Relaxed structures from a DFT study of these cases:
- a 2-atom W cluster on bare β-Mo2N(001)
- a single W adatom on bare β-Mo2N(001)
- a 3-atom W cluster on bare β-Mo2N(001)
- a 4-atom W cluster on bare β-Mo2N(001)
- a 5-atom W cluster on bare β-Mo2N(001)
- a 6-atom W cluster on bare β-Mo2N(001)

They can include metastable forms and reference structures, such as a clean host or a free molecule. Learned potentials proposed many of the starting structures, and made any amorphous part.

A slab (Mo64N32W2, net moment 0.1 μB), relaxed in RPBE with the first 48 atoms held:
98
Lattice="12.0144 0 0 0 12.0144 0 0 0 24.9" pbc="T T F"
Mo 3.004 0 2
Mo 9.011 0 2
Mo 0 3.004 2
Mo 6.007 3.004 2
Mo 3.004 6.007 2
Mo 9.011 6.007 2
Mo 0 9.011 2
Mo 6.007 9.011 2
N 4.505 1.502 2.11
N 10.513 1.502 2.11
N 1.502 4.505 2.11
N 7.509 4.505 2.11
N 4.505 7.509 2.11
N 10.513 7.509 2.11
N 1.502 10.513 2.11
N 7.509 10.513 2.11
Mo 0 0 2.221
Mo 6.007 0 2.221
Mo 3.004 3.004 2.221
Mo 9.011 3.004 2.221
Mo 0 6.007 2.221
Mo 6.007 6.007 2.221
Mo 3.004 9.011 2.221
Mo 9.011 9.011 2.221
Mo 1.502 1.502 3.975
Mo 7.509 1.502 3.975
Mo 4.505 4.505 3.975
Mo 10.513 4.505 3.975
Mo 1.502 7.509 3.975
Mo 7.509 7.509 3.975
Mo 4.505 10.513 3.975
Mo 10.513 10.513 3.975
N 3.004 0 4.085
N 9.011 0 4.085
N 0 3.004 4.085
N 6.007 3.004 4.085
N 3.004 6.007 4.085
N 9.011 6.007 4.085
N 0 9.011 4.085
N 6.007 9.011 4.085
Mo 4.505 1.502 4.196
Mo 10.513 1.502 4.196
Mo 1.502 4.505 4.196
Mo 7.509 4.505 4.196
Mo 4.505 7.509 4.196
Mo 10.513 7.509 4.196
Mo 1.502 10.513 4.196
Mo 7.509 10.513 4.196
N 1.51 1.49 6.13
N 7.51 1.508 6.133
N 4.505 4.504 6.109
N 1.502 7.511 6.118
N 7.505 7.515 6.08
N 4.507 10.525 6.126
N 10.509 10.505 6.126
Mo 3.011 2.993 6.248
Mo 8.969 3.028 6.242
N 10.505 4.482 6.151
Mo 11.995 6.01 6.206
Mo 5.98 6.063 6.159
Mo 3.003 9.019 6.238
Mo 6.012 0.022 6.257
Mo 5.963 2.958 6.325
Mo 3.006 6.007 6.342
Mo 9.028 6.011 6.32
Mo 0.029 9.032 6.327
Mo 8.985 8.991 6.251
Mo 0.011 11.997 6.257
Mo 0.019 2.996 6.357
Mo 5.998 9.03 6.35
Mo 3.009 12.011 6.359
Mo 9.005 11.994 6.355
Mo 1.495 1.505 8.136
Mo 4.515 1.505 8.064
Mo 10.569 1.452 8.075
Mo 1.504 4.481 8.053
Mo 4.492 4.463 8.116
Mo 1.536 7.519 8.125
Mo 4.493 7.51 8.054
Mo 1.502 10.49 8.059
Mo 4.513 10.481 8.134
Mo 7.518 10.509 8.08
Mo 10.535 10.527 8.134
Mo 7.45 1.439 8.16
Mo 7.495 4.572 8.225
Mo 10.565 4.621 8.235
Mo 7.535 7.392 8.189
Mo 10.497 7.465 8.168
N 9.098 2.82 8.377
N 0.119 6.017 8.422
N 5.911 6.015 8.372
N 8.998 9.065 8.427
N 3.006 2.978 8.482
N 3.007 9.018 8.484
N 0.056 11.967 8.509
N 5.965 11.978 8.503
W 9.06 6.312 10.001
W 8.871 3.91 10.137

A slab (Mo64N32W3), relaxed in PBEsol with the first 48 atoms held:
99
Lattice="12.0144 0 0 0 12.0144 0 0 0 24.9" pbc="T T F"
Mo 3.004 0 2
Mo 9.011 0 2
Mo 0 3.004 2
Mo 6.007 3.004 2
Mo 3.004 6.007 2
Mo 9.011 6.007 2
Mo 0 9.011 2
Mo 6.007 9.011 2
N 4.505 1.502 2.11
N 10.513 1.502 2.11
N 1.502 4.505 2.11
N 7.509 4.505 2.11
N 4.505 7.509 2.11
N 10.513 7.509 2.11
N 1.502 10.513 2.11
N 7.509 10.513 2.11
Mo 0 0 2.221
Mo 6.007 0 2.221
Mo 3.004 3.004 2.221
Mo 9.011 3.004 2.221
Mo 0 6.007 2.221
Mo 6.007 6.007 2.221
Mo 3.004 9.011 2.221
Mo 9.011 9.011 2.221
Mo 1.502 1.502 3.975
Mo 7.509 1.502 3.975
Mo 4.505 4.505 3.975
Mo 10.513 4.505 3.975
Mo 1.502 7.509 3.975
Mo 7.509 7.509 3.975
Mo 4.505 10.513 3.975
Mo 10.513 10.513 3.975
N 3.004 0 4.085
N 9.011 0 4.085
N 0 3.004 4.085
N 6.007 3.004 4.085
N 3.004 6.007 4.085
N 9.011 6.007 4.085
N 0 9.011 4.085
N 6.007 9.011 4.085
Mo 4.505 1.502 4.196
Mo 10.513 1.502 4.196
Mo 1.502 4.505 4.196
Mo 7.509 4.505 4.196
Mo 4.505 7.509 4.196
Mo 10.513 7.509 4.196
Mo 1.502 10.513 4.196
Mo 7.509 10.513 4.196
N 1.505 1.496 6.048
Mo 9.012 3.004 6.014
N 4.506 4.497 6.045
N 1.515 7.522 6.049
N 7.504 7.512 6.048
N 4.506 10.513 6.05
N 10.504 10.513 6.044
N 7.494 1.487 6.056
N 10.522 4.514 6.075
Mo 0.031 6.038 6.093
Mo 5.977 6.051 6.11
Mo 3.006 9.013 6.13
Mo 0.043 11.985 6.109
Mo 5.938 2.924 6.232
Mo 3.004 2.968 6.159
Mo 8.976 9.011 6.159
Mo 8.931 11.946 6.232
Mo 6.001 12.008 6.168
Mo 0.019 2.998 6.277
Mo 3.027 6.016 6.255
Mo 9.005 6.026 6.276
Mo 0.009 9.034 6.255
Mo 5.984 9.007 6.263
Mo 3 11.992 6.263
Mo 4.481 7.497 7.943
Mo 1.49 10.489 7.943
Mo 4.512 1.495 7.961
Mo 10.514 1.468 8.026
N 8.84 2.833 8.01
Mo 1.555 4.477 8.033
Mo 4.499 4.492 8.012
Mo 7.476 4.507 8.026
Mo 1.565 7.573 8.015
Mo 10.484 7.562 8.033
Mo 4.482 10.49 8.021
Mo 7.503 10.519 7.961
Mo 10.499 10.506 8.012
Mo 7.374 1.367 8.066
Mo 1.459 1.517 8.058
Mo 10.779 4.772 8.095
Mo 7.524 7.466 8.058
N 5.911 6.04 8.249
N 0.162 6.169 8.249
N 0.033 11.918 8.249
N 3.057 2.961 8.295
N 3.025 9.032 8.329
N 8.968 9.064 8.295
N 5.919 11.926 8.379
W 11.739 2.981 9.542
W 8.987 5.731 9.543
W 9.25 3.242 9.877

A slab (Mo64N32W3), relaxed in PBEsol with the first 48 atoms held:
99
Lattice="12.0144 0 0 0 12.0144 0 0 0 24.9" pbc="T T F"
Mo 3.004 0 2
Mo 9.011 0 2
Mo 0 3.004 2
Mo 6.007 3.004 2
Mo 3.004 6.007 2
Mo 9.011 6.007 2
Mo 0 9.011 2
Mo 6.007 9.011 2
N 4.505 1.502 2.11
N 10.513 1.502 2.11
N 1.502 4.505 2.11
N 7.509 4.505 2.11
N 4.505 7.509 2.11
N 10.513 7.509 2.11
N 1.502 10.513 2.11
N 7.509 10.513 2.11
Mo 0 0 2.221
Mo 6.007 0 2.221
Mo 3.004 3.004 2.221
Mo 9.011 3.004 2.221
Mo 0 6.007 2.221
Mo 6.007 6.007 2.221
Mo 3.004 9.011 2.221
Mo 9.011 9.011 2.221
Mo 1.502 1.502 3.975
Mo 7.509 1.502 3.975
Mo 4.505 4.505 3.975
Mo 10.513 4.505 3.975
Mo 1.502 7.509 3.975
Mo 7.509 7.509 3.975
Mo 4.505 10.513 3.975
Mo 10.513 10.513 3.975
N 3.004 0 4.085
N 9.011 0 4.085
N 0 3.004 4.085
N 6.007 3.004 4.085
N 3.004 6.007 4.085
N 9.011 6.007 4.085
N 0 9.011 4.085
N 6.007 9.011 4.085
Mo 4.505 1.502 4.196
Mo 10.513 1.502 4.196
Mo 1.502 4.505 4.196
Mo 7.509 4.505 4.196
Mo 4.505 7.509 4.196
Mo 10.513 7.509 4.196
Mo 1.502 10.513 4.196
Mo 7.509 10.513 4.196
N 7.508 1.509 6.045
Mo 3.003 3.003 6.044
N 10.508 4.513 6.049
N 1.509 7.508 6.045
N 7.508 7.508 6.05
N 4.513 10.508 6.05
N 10.499 10.499 6.048
N 1.49 1.49 6.064
N 4.517 4.517 6.056
Mo 11.971 6.039 6.108
Mo 9.009 9.009 6.131
Mo 6.039 11.971 6.108
Mo 11.986 11.986 6.09
Mo 9.01 3.038 6.157
Mo 6.071 3.078 6.234
Mo 6.013 6.013 6.166
Mo 3.078 6.071 6.234
Mo 3.038 9.01 6.157
Mo 11.989 3.003 6.264
Mo 9.013 6.026 6.263
Mo 6.026 9.013 6.263
Mo 12.003 8.987 6.255
Mo 3.003 11.989 6.262
Mo 8.986 12.003 6.255
Mo 10.522 7.533 7.941
Mo 7.532 10.522 7.941
Mo 4.521 1.474 8.038
Mo 7.516 1.516 8.012
Mo 10.473 1.536 8.025
N 3.172 3.172 8.044
Mo 1.475 4.522 8.038
Mo 7.502 4.51 7.958
Mo 1.516 7.517 8.012
Mo 4.51 7.502 7.957
Mo 7.533 7.533 8.02
Mo 1.536 10.472 8.025
Mo 10.456 10.456 8.013
Mo 1.26 1.258 8.09
Mo 10.563 4.484 8.058
Mo 4.638 4.638 8.064
Mo 4.483 10.563 8.058
N 11.981 6.1 8.247
N 11.868 11.868 8.238
N 6.1 11.981 8.247
N 8.96 3.045 8.294
N 3.045 8.96 8.294
N 8.995 8.995 8.327
N 6.094 6.094 8.374
W 3.015 0.293 9.586
W 0.291 3.014 9.583
W 2.764 2.766 9.915

A slab (Mo64N32W3), relaxed in PBEsol with the first 48 atoms held:
99
Lattice="12.0144 0 0 0 12.0144 0 0 0 24.9" pbc="T T F"
Mo 3.004 0 2
Mo 9.011 0 2
Mo 0 3.004 2
Mo 6.007 3.004 2
Mo 3.004 6.007 2
Mo 9.011 6.007 2
Mo 0 9.011 2
Mo 6.007 9.011 2
N 4.505 1.502 2.11
N 10.513 1.502 2.11
N 1.502 4.505 2.11
N 7.509 4.505 2.11
N 4.505 7.509 2.11
N 10.513 7.509 2.11
N 1.502 10.513 2.11
N 7.509 10.513 2.11
Mo 0 0 2.221
Mo 6.007 0 2.221
Mo 3.004 3.004 2.221
Mo 9.011 3.004 2.221
Mo 0 6.007 2.221
Mo 6.007 6.007 2.221
Mo 3.004 9.011 2.221
Mo 9.011 9.011 2.221
Mo 1.502 1.502 3.975
Mo 7.509 1.502 3.975
Mo 4.505 4.505 3.975
Mo 10.513 4.505 3.975
Mo 1.502 7.509 3.975
Mo 7.509 7.509 3.975
Mo 4.505 10.513 3.975
Mo 10.513 10.513 3.975
N 3.004 0 4.085
N 9.011 0 4.085
N 0 3.004 4.085
N 6.007 3.004 4.085
N 3.004 6.007 4.085
N 9.011 6.007 4.085
N 0 9.011 4.085
N 6.007 9.011 4.085
Mo 4.505 1.502 4.196
Mo 10.513 1.502 4.196
Mo 1.502 4.505 4.196
Mo 7.509 4.505 4.196
Mo 4.505 7.509 4.196
Mo 10.513 7.509 4.196
Mo 1.502 10.513 4.196
Mo 7.509 10.513 4.196
N 7.517 1.49 6.025
N 10.516 4.514 6.049
N 7.516 7.506 6.047
N 1.5 1.504 6.06
Mo 9.024 3.015 6.083
Mo 2.936 3.074 6.064
N 4.509 4.51 6.06
N 1.493 7.506 6.054
Mo 3.004 9.009 6.13
Mo 9.027 9.004 6.135
N 4.512 10.507 6.052
N 10.523 10.506 6.066
Mo 6.048 11.993 6.142
Mo -0.001 0.008 6.184
Mo 6.082 3.045 6.238
Mo 5.993 6 6.166
Mo 11.995 6.027 6.156
Mo 6.002 8.97 6.246
Mo 0.004 3.005 6.264
Mo 3.011 6.019 6.263
Mo 9.021 6.019 6.266
Mo 12.007 9.011 6.281
Mo 2.965 11.943 6.251
Mo 9.008 11.992 6.259
Mo 4.391 1.549 7.926
Mo 1.481 4.528 7.934
Mo 4.487 7.471 7.946
Mo 10.504 7.52 7.95
Mo 1.502 1.444 8.047
Mo 10.55 1.5 7.966
Mo 7.47 4.457 8.005
Mo 10.575 4.542 8.021
Mo 1.508 7.487 8.023
Mo 7.533 7.496 8.017
Mo 1.536 10.54 7.98
Mo 7.426 10.545 8.037
Mo 10.477 10.518 8.045
Mo 7.671 1.572 8.105
Mo 4.587 4.46 8.053
Mo 4.499 10.446 8.082
N 2.913 3.083 8.182
N 9.104 3.072 8.204
N 6.013 6.033 8.315
N 12.011 6.053 8.339
N 2.994 8.98 8.276
N 8.998 9.005 8.292
N 12.002 11.988 8.332
N 5.889 10.963 9.5
W 5.945 2.195 9.809
W 4.468 0.24 10.001
W 7.282 0.147 10.136

A slab (Mo64N32W3, net moment 1.4 μB), relaxed in r2SCAN+rVV10 with the first 48 atoms held:
99
Lattice="12.0144 0 0 0 12.0144 0 0 0 24.9" pbc="T T F"
Mo 3.004 0 2
Mo 9.011 0 2
Mo 0 3.004 2
Mo 6.007 3.004 2
Mo 3.004 6.007 2
Mo 9.011 6.007 2
Mo 0 9.011 2
Mo 6.007 9.011 2
N 4.505 1.502 2.11
N 10.513 1.502 2.11
N 1.502 4.505 2.11
N 7.509 4.505 2.11
N 4.505 7.509 2.11
N 10.513 7.509 2.11
N 1.502 10.513 2.11
N 7.509 10.513 2.11
Mo 0 0 2.221
Mo 6.007 0 2.221
Mo 3.004 3.004 2.221
Mo 9.011 3.004 2.221
Mo 0 6.007 2.221
Mo 6.007 6.007 2.221
Mo 3.004 9.011 2.221
Mo 9.011 9.011 2.221
Mo 1.502 1.502 3.975
Mo 7.509 1.502 3.975
Mo 4.505 4.505 3.975
Mo 10.513 4.505 3.975
Mo 1.502 7.509 3.975
Mo 7.509 7.509 3.975
Mo 4.505 10.513 3.975
Mo 10.513 10.513 3.975
N 3.004 0 4.085
N 9.011 0 4.085
N 0 3.004 4.085
N 6.007 3.004 4.085
N 3.004 6.007 4.085
N 9.011 6.007 4.085
N 0 9.011 4.085
N 6.007 9.011 4.085
Mo 4.505 1.502 4.196
Mo 10.513 1.502 4.196
Mo 1.502 4.505 4.196
Mo 7.509 4.505 4.196
Mo 4.505 7.509 4.196
Mo 10.513 7.509 4.196
Mo 1.502 10.513 4.196
Mo 7.509 10.513 4.196
Mo 9.008 3.001 5.998
N 1.506 1.493 6.063
N 7.498 1.491 6.072
N 4.503 4.497 6.055
N 10.51 4.503 6.11
Mo 0.015 6.022 6.119
Mo 5.965 6.063 6.083
N 1.506 7.513 6.065
N 7.5 7.513 6.063
Mo 3.005 9.012 6.147
N 4.508 10.515 6.067
N 10.504 10.511 6.055
Mo 0.056 11.972 6.082
Mo 6.007 0 6.193
Mo 3 2.969 6.177
Mo 8.976 9.007 6.177
Mo 5.921 2.906 6.257
Mo 0.028 3.013 6.294
Mo 3.035 6.029 6.281
Mo 9.02 6.035 6.294
Mo 0.022 9.042 6.281
Mo 5.981 9.008 6.295
Mo 8.913 11.929 6.257
Mo 3.001 11.989 6.295
Mo 4.519 1.5 7.985
N 8.839 2.832 8.009
Mo 1.549 4.481 8.049
Mo 4.5 4.475 8.036
Mo 4.486 7.495 7.96
Mo 1.563 7.57 8.043
Mo 10.488 7.556 8.048
Mo 1.488 10.493 7.96
Mo 7.508 10.526 7.985
Mo 10.482 10.507 8.036
Mo 7.366 1.359 8.105
Mo 10.564 1.496 8.07
Mo 1.456 1.555 8.085
Mo 7.503 4.557 8.07
Mo 7.562 7.463 8.085
Mo 4.476 10.483 8.051
Mo 10.762 4.755 8.154
N 5.916 6.043 8.234
N 0.036 11.923 8.233
N 3.058 2.96 8.347
N 0.152 6.159 8.296
N 8.967 9.066 8.347
N 3.021 9.028 8.377
N 5.903 11.91 8.435
W 11.701 2.946 9.664
W 8.953 5.693 9.664
W 9.211 3.204 9.905

A slab (Mo64N32W3), relaxed in RPBE with the first 48 atoms held:
99
Lattice="12.0144 0 0 0 12.0144 0 0 0 24.9" pbc="T T F"
Mo 3.004 0 2
Mo 9.011 0 2
Mo 0 3.004 2
Mo 6.007 3.004 2
Mo 3.004 6.007 2
Mo 9.011 6.007 2
Mo 0 9.011 2
Mo 6.007 9.011 2
N 4.505 1.502 2.11
N 10.513 1.502 2.11
N 1.502 4.505 2.11
N 7.509 4.505 2.11
N 4.505 7.509 2.11
N 10.513 7.509 2.11
N 1.502 10.513 2.11
N 7.509 10.513 2.11
Mo 0 0 2.221
Mo 6.007 0 2.221
Mo 3.004 3.004 2.221
Mo 9.011 3.004 2.221
Mo 0 6.007 2.221
Mo 6.007 6.007 2.221
Mo 3.004 9.011 2.221
Mo 9.011 9.011 2.221
Mo 1.502 1.502 3.975
Mo 7.509 1.502 3.975
Mo 4.505 4.505 3.975
Mo 10.513 4.505 3.975
Mo 1.502 7.509 3.975
Mo 7.509 7.509 3.975
Mo 4.505 10.513 3.975
Mo 10.513 10.513 3.975
N 3.004 0 4.085
N 9.011 0 4.085
N 0 3.004 4.085
N 6.007 3.004 4.085
N 3.004 6.007 4.085
N 9.011 6.007 4.085
N 0 9.011 4.085
N 6.007 9.011 4.085
Mo 4.505 1.502 4.196
Mo 10.513 1.502 4.196
Mo 1.502 4.505 4.196
Mo 7.509 4.505 4.196
Mo 4.505 7.509 4.196
Mo 10.513 7.509 4.196
Mo 1.502 10.513 4.196
Mo 7.509 10.513 4.196
N 1.508 1.491 6.122
N 7.507 1.5 6.121
N 4.503 4.498 6.11
N 10.525 4.518 6.116
N 1.512 7.519 6.111
N 7.498 7.516 6.122
N 4.509 10.516 6.116
N 10.505 10.51 6.11
Mo 6.006 -0.001 6.243
Mo 3 2.975 6.249
Mo 9.011 3.005 6.191
Mo 0.014 6.021 6.18
Mo 5.985 6.045 6.199
Mo 3.005 9.013 6.219
Mo 8.982 9.007 6.249
Mo 0.038 11.993 6.199
Mo 5.954 2.945 6.315
Mo 0.029 3.007 6.318
Mo 3.03 6.023 6.334
Mo 9.014 6.036 6.318
Mo 0.016 9.037 6.334
Mo 5.987 9.01 6.348
Mo 3.002 11.994 6.348
Mo 8.952 11.961 6.315
Mo 4.516 1.498 8.069
Mo 1.507 4.453 8.14
Mo 4.501 4.485 8.117
Mo 1.542 7.549 8.114
Mo 4.481 7.502 8.06
Mo 10.46 7.514 8.14
Mo 1.494 10.488 8.06
Mo 4.48 10.488 8.126
Mo 7.505 10.523 8.069
Mo 10.493 10.508 8.117
Mo 7.381 1.373 8.171
Mo 1.447 1.541 8.168
Mo 10.593 1.534 8.203
N 8.857 2.85 8.244
Mo 7.54 4.586 8.203
Mo 10.691 4.684 8.222
Mo 7.549 7.454 8.168
N 3.058 2.965 8.448
N 5.917 6.042 8.396
N 0.112 6.119 8.36
N 8.973 9.065 8.448
N 0.035 11.924 8.397
N 3.011 9.018 8.486
N 5.923 11.93 8.525
W 11.685 3.033 9.885
W 9.041 5.678 9.885
W 9.22 3.213 10.172

A slab (Mo64N32W4), relaxed in PBEsol with the first 48 atoms held:
100
Lattice="12.0144 0 0 0 12.0144 0 0 0 24.9" pbc="T T F"
Mo 3.004 0 2
Mo 9.011 0 2
Mo 0 3.004 2
Mo 6.007 3.004 2
Mo 3.004 6.007 2
Mo 9.011 6.007 2
Mo 0 9.011 2
Mo 6.007 9.011 2
N 4.505 1.502 2.11
N 10.513 1.502 2.11
N 1.502 4.505 2.11
N 7.509 4.505 2.11
N 4.505 7.509 2.11
N 10.513 7.509 2.11
N 1.502 10.513 2.11
N 7.509 10.513 2.11
Mo 0 0 2.221
Mo 6.007 0 2.221
Mo 3.004 3.004 2.221
Mo 9.011 3.004 2.221
Mo 0 6.007 2.221
Mo 6.007 6.007 2.221
Mo 3.004 9.011 2.221
Mo 9.011 9.011 2.221
Mo 1.502 1.502 3.975
Mo 7.509 1.502 3.975
Mo 4.505 4.505 3.975
Mo 10.513 4.505 3.975
Mo 1.502 7.509 3.975
Mo 7.509 7.509 3.975
Mo 4.505 10.513 3.975
Mo 10.513 10.513 3.975
N 3.004 0 4.085
N 9.011 0 4.085
N 0 3.004 4.085
N 6.007 3.004 4.085
N 3.004 6.007 4.085
N 9.011 6.007 4.085
N 0 9.011 4.085
N 6.007 9.011 4.085
Mo 4.505 1.502 4.196
Mo 10.513 1.502 4.196
Mo 1.502 4.505 4.196
Mo 7.509 4.505 4.196
Mo 4.505 7.509 4.196
Mo 10.513 7.509 4.196
Mo 1.502 10.513 4.196
Mo 7.509 10.513 4.196
N 10.511 4.503 6.048
N 1.504 7.511 6.048
N 7.507 7.508 6.048
N 10.514 10.515 6.048
Mo 5.988 0.019 6.144
N 1.507 1.495 6.052
N 7.504 1.508 6.052
Mo 3.022 2.985 6.144
N 4.512 4.5 6.052
Mo 0.044 5.963 6.052
Mo 8.967 9.055 6.052
N 4.499 10.518 6.052
Mo 12.005 0 6.158
Mo 9.02 3.004 6.158
Mo 8.907 5.903 6.227
Mo 6.007 6.017 6.158
Mo 3.004 9.001 6.158
Mo 0.104 9.115 6.226
Mo 3.026 0.022 6.268
Mo 9.007 0.006 6.256
Mo 0.004 2.998 6.256
Mo 5.986 2.982 6.268
Mo 3.01 6.003 6.256
Mo 6 9.014 6.256
Mo 10.513 7.51 7.861
Mo 1.497 1.544 8.023
Mo 4.505 1.502 7.958
Mo 7.514 1.459 8.022
Mo 10.513 1.502 7.96
Mo 1.531 4.476 7.956
Mo 4.463 4.51 8.022
Mo 7.516 4.512 8.014
Mo 4.505 7.509 7.96
Mo 1.495 10.506 8.015
Mo 4.548 10.508 8.022
Mo 7.48 10.542 7.956
Mo 10.421 4.477 8.08
Mo 7.48 7.417 8.079
Mo 1.53 7.601 8.08
Mo 10.605 10.541 8.08
N 0.075 5.932 8.167
N 8.936 9.086 8.166
N 5.981 0.026 8.321
N 0.034 0.072 8.307
N 8.977 2.932 8.306
N 3.03 2.977 8.321
N 5.935 5.974 8.306
N 3.075 9.044 8.306
W 9.127 6.124 9.735
W 11.898 8.894 9.736
W 11.533 6.488 10.067
W 9.492 8.53 10.066

A slab (Mo64N32W4), relaxed in PBEsol with the first 48 atoms held:
100
Lattice="12.0144 0 0 0 12.0144 0 0 0 24.9" pbc="T T F"
Mo 3.004 0 2
Mo 9.011 0 2
Mo 0 3.004 2
Mo 6.007 3.004 2
Mo 3.004 6.007 2
Mo 9.011 6.007 2
Mo 0 9.011 2
Mo 6.007 9.011 2
N 4.505 1.502 2.11
N 10.513 1.502 2.11
N 1.502 4.505 2.11
N 7.509 4.505 2.11
N 4.505 7.509 2.11
N 10.513 7.509 2.11
N 1.502 10.513 2.11
N 7.509 10.513 2.11
Mo 0 0 2.221
Mo 6.007 0 2.221
Mo 3.004 3.004 2.221
Mo 9.011 3.004 2.221
Mo 0 6.007 2.221
Mo 6.007 6.007 2.221
Mo 3.004 9.011 2.221
Mo 9.011 9.011 2.221
Mo 1.502 1.502 3.975
Mo 7.509 1.502 3.975
Mo 4.505 4.505 3.975
Mo 10.513 4.505 3.975
Mo 1.502 7.509 3.975
Mo 7.509 7.509 3.975
Mo 4.505 10.513 3.975
Mo 10.513 10.513 3.975
N 3.004 0 4.085
N 9.011 0 4.085
N 0 3.004 4.085
N 6.007 3.004 4.085
N 3.004 6.007 4.085
N 9.011 6.007 4.085
N 0 9.011 4.085
N 6.007 9.011 4.085
Mo 4.505 1.502 4.196
Mo 10.513 1.502 4.196
Mo 1.502 4.505 4.196
Mo 7.509 4.505 4.196
Mo 4.505 7.509 4.196
Mo 10.513 7.509 4.196
Mo 1.502 10.513 4.196
Mo 7.509 10.513 4.196
Mo 2.962 3.033 5.987
Mo 6.036 11.973 5.992
N 1.511 1.499 6.062
N 7.514 1.508 6.057
N 4.511 4.51 6.058
N 10.506 4.511 6.06
N 1.502 7.514 6.058
N 7.515 7.502 6.059
N 4.502 10.522 6.063
N 10.518 10.512 6.058
Mo 0.011 0.014 6.16
Mo 9.001 3.006 6.174
Mo 6.101 3.097 6.222
Mo 6.01 5.997 6.174
Mo 11.997 6.024 6.154
Mo 3.017 9.022 6.16
Mo 9.028 8.993 6.154
Mo 9.017 0.013 6.256
Mo 11.998 3.01 6.256
Mo 3.017 6.013 6.256
Mo 9.022 6.018 6.281
Mo 6.015 8.995 6.255
Mo 11.984 8.98 6.262
Mo 2.927 11.938 6.292
Mo 7.545 10.503 7.95
Mo 10.494 1.505 7.955
Mo 4.586 1.585 7.967
N 2.953 3.083 8.03
Mo 1.493 4.541 7.95
Mo 7.511 4.508 7.968
Mo 10.549 4.485 8.032
Mo 1.509 7.455 8.031
Mo 4.509 7.49 7.955
Mo 7.489 7.545 8.032
Mo 10.52 7.516 7.965
Mo 1.477 10.487 8.04
Mo 10.461 10.519 8.031
N 6.086 11.962 8.039
Mo 1.386 1.482 8.105
Mo 7.551 1.563 8.066
Mo 4.568 4.549 8.067
Mo 4.488 10.392 8.105
N 9.032 3.034 8.349
N 6.039 6.029 8.349
N 11.986 6.021 8.324
N 2.983 8.914 8.305
N 9.025 8.983 8.324
N 11.919 11.995 8.305
W 2.956 11.965 9.713
W 5.445 0.404 9.986
W 3.4 2.454 9.983
W 3.878 0.891 11.822

A slab (Mo64N32W4), relaxed in PBEsol with the first 48 atoms held:
100
Lattice="12.0144 0 0 0 12.0144 0 0 0 24.9" pbc="T T F"
Mo 3.004 0 2
Mo 9.011 0 2
Mo 0 3.004 2
Mo 6.007 3.004 2
Mo 3.004 6.007 2
Mo 9.011 6.007 2
Mo 0 9.011 2
Mo 6.007 9.011 2
N 4.505 1.502 2.11
N 10.513 1.502 2.11
N 1.502 4.505 2.11
N 7.509 4.505 2.11
N 4.505 7.509 2.11
N 10.513 7.509 2.11
N 1.502 10.513 2.11
N 7.509 10.513 2.11
Mo 0 0 2.221
Mo 6.007 0 2.221
Mo 3.004 3.004 2.221
Mo 9.011 3.004 2.221
Mo 0 6.007 2.221
Mo 6.007 6.007 2.221
Mo 3.004 9.011 2.221
Mo 9.011 9.011 2.221
Mo 1.502 1.502 3.975
Mo 7.509 1.502 3.975
Mo 4.505 4.505 3.975
Mo 10.513 4.505 3.975
Mo 1.502 7.509 3.975
Mo 7.509 7.509 3.975
Mo 4.505 10.513 3.975
Mo 10.513 10.513 3.975
N 3.004 0 4.085
N 9.011 0 4.085
N 0 3.004 4.085
N 6.007 3.004 4.085
N 3.004 6.007 4.085
N 9.011 6.007 4.085
N 0 9.011 4.085
N 6.007 9.011 4.085
Mo 4.505 1.502 4.196
Mo 10.513 1.502 4.196
Mo 1.502 4.505 4.196
Mo 7.509 4.505 4.196
Mo 4.505 7.509 4.196
Mo 10.513 7.509 4.196
Mo 1.502 10.513 4.196
Mo 7.509 10.513 4.196
N 7.512 1.504 6.05
N 4.508 4.508 6.05
N 4.503 10.51 6.05
N 1.499 1.5 6.05
Mo 2.965 3.042 6.056
N 10.506 4.511 6.051
Mo 11.992 6.03 6.14
N 1.496 7.515 6.051
N 7.515 7.503 6.051
Mo 9.033 8.989 6.14
N 10.519 10.507 6.051
Mo 6.047 11.975 6.055
Mo 12.009 0.014 6.157
Mo 9.016 2.99 6.157
Mo 6.113 3.109 6.233
Mo 5.993 6.013 6.157
Mo 3.018 9.005 6.157
Mo 2.898 11.909 6.233
Mo 12.008 3.011 6.258
Mo 2.997 6.014 6.258
Mo 9.037 6.034 6.27
Mo 6.014 9.004 6.258
Mo 11.988 8.985 6.27
Mo 9.018 12.008 6.258
Mo 4.506 1.501 7.863
Mo 10.512 1.502 7.96
Mo 1.473 4.534 7.954
Mo 7.502 4.499 8.01
Mo 10.555 4.497 8.021
Mo 1.511 7.467 8.021
Mo 4.506 7.509 7.96
Mo 10.513 7.509 7.959
Mo 7.5 7.552 8.021
Mo 1.508 10.52 8.01
Mo 7.537 10.485 7.955
Mo 10.47 10.522 8.021
Mo 1.463 1.417 8.08
Mo 7.548 1.588 8.079
Mo 4.591 4.544 8.08
Mo 4.419 10.474 8.079
N 2.924 3.083 8.175
N 6.085 11.937 8.174
N 9.084 3.037 8.31
N 11.989 6.033 8.319
N 6.04 6.08 8.309
N 2.97 8.938 8.31
N 9.036 8.985 8.319
N 11.941 11.981 8.309
W 3.123 0.121 9.716
W 5.887 2.884 9.717
W 5.527 0.48 10.072
W 3.484 2.524 10.072
